Relaxed crystal structures

Sr6PbO8 (Fm-3m), relaxed in HSE06:
{"group": "Fm-3m", "cell": {"a": 10.19}, "sites": [["Sr", "24d", 0, 0.25, 0.25], ["Pb", "4a", 0, 0, 0], ["O", "8c", 0.25, 0.25, 0.25], ["O", "24e", 0.2177, 0, 0]]}

Ba6ZrO8 (Fm-3m), relaxed in HSE06:
{"group": "Fm-3m", "cell": {"a": 10.747}, "sites": [["Ba", "24d", 0, 0.25, 0.25], ["Zr", "4a", 0, 0, 0], ["O", "8c", 0.25, 0.25, 0.25], ["O", "24e", 0.2004, 0, 0]]}

Ca6PbO8 (Fm-3m), relaxed in HSE06:
{"group": "Fm-3m", "cell": {"a": 9.59}, "sites": [["Ca", "24d", 0, 0.25, 0.25], ["Pb", "4a", 0, 0, 0], ["O", "8c", 0.25, 0.25, 0.25], ["O", "24e", 0.2276, 0, 0]]}

Mg6SiO8 (Fm-3m), relaxed in HSE06:
{"group": "Fm-3m", "cell": {"a": 8.302}, "sites": [["Mg", "24d", 0, 0.25, 0.25], ["Si", "4a", 0, 0, 0], ["O", "8c", 0.25, 0.25, 0.25], ["O", "24e", 0.2184, 0, 0]]}

Ca6HfO8 (Fm-3m), relaxed in HSE06:
{"group": "Fm-3m", "cell": {"a": 9.539}, "sites": [["Ca", "24d", 0, 0.25, 0.25], ["Hf", "4a", 0, 0, 0], ["O", "8c", 0.25, 0.25, 0.25], ["O", "24e", 0.2199, 0, 0]]}

Ca6ZrO8 (Fm-3m), relaxed in HSE06:
{"group": "Fm-3m", "cell": {"a": 9.547}, "sites": [["Ca", "24d", 0, 0.25, 0.25], ["Zr", "4a", 0, 0, 0], ["O", "8c", 0.25, 0.25, 0.25], ["O", "24e", 0.2205, 0, 0]]}

Ba6ThO8 (Fm-3m), relaxed in HSE06:
{"group": "Fm-3m", "cell": {"a": 10.961}, "sites": [["Ba", "24d", 0, 0.25, 0.25], ["Th", "4a", 0, 0, 0], ["O", "8c", 0.25, 0.25, 0.25], ["O", "24e", 0.2125, 0, 0]]}

BaO (Fm-3m), relaxed in HSE06:
{"group": "Fm-3m", "cell": {"a": 5.531}, "sites": [["Ba", "4a", 0, 0, 0], ["O", "4b", 0.5, 0.5, 0.5]]}

SrO (Fm-3m), relaxed in HSE06:
{"group": "Fm-3m", "cell": {"a": 5.154}, "sites": [["Sr", "4a", 0, 0, 0], ["O", "4b", 0.5, 0.5, 0.5]]}
